Relaxed crystal structures

NaAgBrCl (P-6m2), relaxed in HSEsol:
{"group": "P-6m2", "cell": {"a": 4.658, "c": 5.801}, "sites": [["Na", "1a", 0, 0, 0], ["Ag", "1d", "1/3", "2/3", 0.5], ["Br", "1b", 0, 0, 0.5], ["Cl", "1c", "1/3", "2/3", 0]]}

BrCl (Cmcm), relaxed in HSEsol:
{"group": "Cmcm", "cell": {"a": 6.796, "b": 4.916, "c": 7.568}, "sites": [["Br", "4a", 0, 0, 0], ["Cl", "4c", 0, 0.288, 0.25]]}

AgCl (Cmcm), relaxed in HSEsol:
{"group": "Cmcm", "cell": {"a": 3.655, "b": 10.991, "c": 3.928}, "sites": [["Ag", "4c", 0, 0.3928, 0.25], ["Cl", "4c", 0, 0.1329, 0.25]]}

NaAgCl4 (I4/mcm), relaxed in HSEsol:
{"group": "I4/mcm", "cell": {"a": 6.864, "c": 12.198}, "sites": [["Na", "4a", 0, 0, 0.25], ["Ag", "4d", 0, 0.5, 0], ["Cl", "16l", 0.1694, 0.6694, 0.1302]]}

NaAgCl4 (P21/c), relaxed in HSEsol:
{"group": "P2_1/c", "cell": {"a": 7.566, "b": 6.312, "c": 7.875, "beta": 124.39}, "sites": [["Ag", "2a", 0, 0, 0], ["Na", "2b", 0.5, 0, 0], ["Cl", "4e", 0.3313, 0.1489, 0.2117], ["Cl", "4e", 0.8503, 0.251, 0.0903]]}

NaAgBr4 (P21/c), relaxed in HSEsol:
{"group": "P2_1/c", "cell": {"a": 7.843, "b": 6.708, "c": 8.3, "beta": 124.66}, "sites": [["Ag", "2a", 0, 0, 0], ["Na", "2b", 0.5, 0, 0], ["Br", "4e", 0.3471, 0.1351, 0.2314], ["Br", "4e", 0.851, 0.2589, 0.0912]]}

NaAgCl4 (P21/c), relaxed in HSEsol:
{"group": "P2_1/n", "cell": {"a": 6.608, "b": 4.136, "c": 11.256, "beta": 89.61}, "sites": [["Ag", "2a", 0, 0, 0], ["Na", "2d", 0.5, 0.5, 0], ["Cl", "4e", 0.8456, 0.3415, 0.1324], ["Cl", "4e", 0.2861, 1.0054, 0.1127]]}

AgBr2 (R-3m), relaxed in HSEsol:
{"group": "R-3m", "cell": {"a": 4.492, "c": 36.397}, "sites": [["Ag", "6c", 0, 0, 0.1982], ["Br", "6c", 0, 0, 0.1197], ["Br", "6c", 0, 0, 0.0314]]}

AgBr2 (P-1), relaxed in HSEsol:
{"group": "P-1", "cell": {"a": 7.29, "b": 7.336, "c": 11.444, "alpha": 94.47, "beta": 100.51, "gamma": 119.32}, "sites": [["Ag", "2i", 0.0344, 0.0327, 0.1363], ["Ag", "2i", 0.3128, 0.7784, 0.2918], ["Ag", "2i", 0.3379, 0.6618, 0.0001], ["Br", "2i", 0.0112, 0.4682, 0.4004], ["Br", "2i", 0.0457, 0.3943, 0.1389], ["Br", "2i", 0.3061, 0.3138, 0.8479], ["Br", "2i", 0.3138, 0.2132, 0.606], ["Br", "2i", 0.3328, 0.1397, 0.4027], ["Br", "2i", 0.3944, 0.0431, 0.1316]]}

AgBr2 (C2/m), relaxed in HSEsol:
{"group": "C2/m", "cell": {"a": 16.13, "b": 4.5, "c": 5.897, "beta": 110.4}, "sites": [["Ag", "4i", 0.2182, 0, 0.1998], ["Br", "4i", 0.1887, 0, 0.7007], ["Br", "4i", 0.0506, 0, 0.2006]]}

AgBr2 (C2/m), relaxed in HSEsol:
{"group": "C2/m", "cell": {"a": 5.752, "b": 5.736, "c": 9.939, "beta": 100.29}, "sites": [["Ag", "4i", 0.7775, 0, 0.1458], ["Br", "4i", 0.2983, 0, 0.1413], ["Br", "4i", 0.0828, 0, 0.4004]]}

AgBrCl (C2/m), relaxed in HSEsol:
{"group": "C2/m", "cell": {"a": 5.551, "b": 5.49, "c": 9.786, "beta": 98.65}, "sites": [["Ag", "4i", 0.7671, 0, 0.1445], ["Cl", "4i", 0.2896, 0, 0.1357], ["Br", "4i", 0.0827, 0, 0.3977]]}
